Relaxed structures: I4/mcm Ta2B(101) on Cmcm Sr2Ta2O7(010)

2 cells of Ta2B(101) on 2 of Sr2Ta2O7(010), with [010] along [001]; the film is strained by +4.9% and −1.4% in the plane and −0.7% along its normal. The learned potential PET-MAD placed the film on the substrate, for up to three pairs of terminations. DFT then relaxed up to 6 Å on each side of the interface, with the rest of the substrate held and the rest of the film rigid, and the same atoms of each slab alone.

The interface (14 B, 56 O, 16 Sr and 44 Ta atoms), relaxed in r2SCAN+rVV10:
130
Lattice="0 5.6893 0 -7.9098 0 0 0 0 51.2" pbc="T T F"
O -5.931 2.858 6.595
O -1.976 2.858 6.595
O -5.932 5.657 6.607
O -1.977 5.657 6.607
Sr -3.955 4.257 7.1
Sr 0 4.257 7.1
Ta -5.931 1.418 7.713
Ta -1.976 1.418 7.713
O -3.955 1.422 8.076
O 0 1.422 8.076
O -5.933 0.03 9.444
O -1.978 0.03 9.444
O -5.935 2.824 9.435
O -1.98 2.824 9.435
Sr -7.904 1.424 10.68
Sr -3.95 1.424 10.68
Ta -5.928 4.268 10.668
Ta -1.973 4.268 10.668
O -3.955 4.267 10.876
O 0 4.267 10.876
O -5.932 0 12.158
O -1.977 0 12.158
O -5.932 2.845 12.158
O -1.977 2.845 12.158
O -3.955 1.422 13.439
O 0 1.422 13.439
Sr -3.955 4.267 13.613
Sr 0 4.267 13.613
Ta -5.932 1.422 13.654
Ta -1.977 1.422 13.654
O -5.932 2.893 14.863
O -1.977 2.893 14.863
O -5.932 5.641 14.863
O -1.977 5.641 14.863
O -3.955 4.267 16.222
O 0 4.267 16.222
Ta -5.932 4.267 16.508
Ta -1.977 4.267 16.508
O -5.932 2.907 17.78
O -1.977 2.907 17.78
O -5.932 5.627 17.78
O -1.977 5.627 17.78
Sr -3.955 1.422 17.946
Sr 0 1.422 17.946
Sr -5.932 4.267 19.962
Sr -1.977 4.267 19.962
O -3.955 0.062 20.128
O 0 0.062 20.128
O -3.955 2.783 20.128
O 0 2.783 20.128
Ta -3.955 1.422 21.399
Ta 0 1.422 21.399
O -5.932 1.422 21.686
O -1.977 1.422 21.686
O -3.955 0.048 23.045
O 0 0.048 23.045
O -3.955 2.796 23.045
O 0 2.796 23.045
Sr -5.932 1.422 24.295
Sr -1.977 1.422 24.295
Ta -3.955 4.267 24.253
Ta 0 4.267 24.253
O -5.932 4.267 24.469
O -1.977 4.267 24.469
O -3.955 0 25.75
O 0 0 25.75
O -3.955 2.845 25.75
O 0 2.845 25.75
O -1.979 1.333 27.089
O -5.933 1.492 27.094
Ta -3.963 1.389 27.186
Ta -0.004 1.455 27.199
Sr -5.967 4.273 27.156
Sr -1.988 4.277 27.152
O -4.041 5.549 28.425
O -0.118 2.931 28.459
O -7.829 0.03 28.56
O -3.814 2.739 28.624
O -5.952 4.012 29.826
O -1.993 4.497 29.823
Ta -3.969 4.23 29.983
Ta -0.006 4.351 30.021
Sr -2.086 1.326 30.473
Sr -5.971 1.718 30.916
O -4.169 0.107 31.139
O -0.287 2.794 31.185
O -7.752 5.635 31.41
O -3.775 3.047 31.507
Ta -4.228 5.535 33.131
Ta -0.383 2.745 33.173
Ta -7.519 5.524 33.538
B -2.081 0.882 33.635
Ta -3.516 2.683 33.567
B -6.099 3.707 33.649
Ta -5.901 1.726 34.851
Ta -1.938 4.584 34.899
B -3.372 0.855 35.097
B -7.324 3.704 35.111
Ta -1.186 1.821 35.605
Ta -5.145 4.67 35.564
Ta -3.635 2.717 36.735
Ta -7.577 5.559 36.739
B -5.288 0.869 37.105
B -1.343 3.712 37.13
Ta -6.833 2.752 37.356
Ta -2.884 5.6 37.357
Ta -1.303 1.783 38.591
Ta -5.258 4.628 38.591
B -6.866 0.832 38.903
B -2.911 3.676 38.903
Ta -4.514 1.782 39.211
Ta -0.559 4.627 39.211
Ta -6.885 2.76 40.448
Ta -2.93 5.604 40.448
B -0.478 0.859 40.644
B -4.432 3.703 40.644
Ta -2.184 2.704 41.067
Ta -6.139 5.548 41.067
Ta -4.673 1.859 42.252
Ta -0.718 4.704 42.252
B -2.469 0.858 42.701
B -6.423 3.703 42.701
Ta -7.854 1.74 42.914
Ta -3.899 4.584 42.914
Ta -2.247 2.713 44.123
Ta -6.201 5.558 44.123
B -3.691 0.894 44.172
B -7.646 3.739 44.172
Ta -5.498 2.717 44.63
Ta -1.543 5.562 44.63

The strained slab of I4/mcm Ta2B(101) alone (14 B and 28 Ta atoms), relaxed in r2SCAN+rVV10:
42
Lattice="0 5.6893 0 -7.9098 0 0 0 0 25.6" pbc="T T F"
Ta -0.409 2.799 7.068
Ta -4.363 5.643 7.068
B -2.213 0.911 7.532
B -6.169 3.755 7.531
Ta -3.59 2.755 7.615
Ta -7.545 5.6 7.615
Ta -5.939 1.783 8.775
Ta -1.984 4.627 8.775
B -3.427 0.887 9.021
B -7.382 3.732 9.021
Ta -1.205 1.878 9.436
Ta -5.16 4.723 9.435
Ta -3.665 2.759 10.631
Ta -7.62 5.604 10.631
B -5.314 0.903 11.013
B -1.359 3.748 11.013
Ta -6.864 2.789 11.26
Ta -2.909 5.634 11.26
Ta -1.34 1.824 12.491
Ta -5.295 4.669 12.491
B -6.902 0.873 12.803
B -2.947 3.717 12.803
Ta -4.551 1.823 13.11
Ta -0.596 4.668 13.11
Ta -6.921 2.801 14.348
Ta -2.966 5.646 14.348
B -0.514 0.9 14.544
B -4.469 3.744 14.544
Ta -2.221 2.745 14.966
Ta -6.176 5.59 14.966
Ta -4.709 1.901 16.152
Ta -0.754 4.745 16.152
B -2.505 0.899 16.601
B -6.46 3.744 16.601
Ta -7.89 1.781 16.814
Ta -3.935 4.625 16.814
Ta -2.283 2.754 18.023
Ta -6.238 5.599 18.023
B -3.728 0.935 18.072
B -7.682 3.78 18.072
Ta -5.535 2.758 18.53
Ta -1.58 5.603 18.53
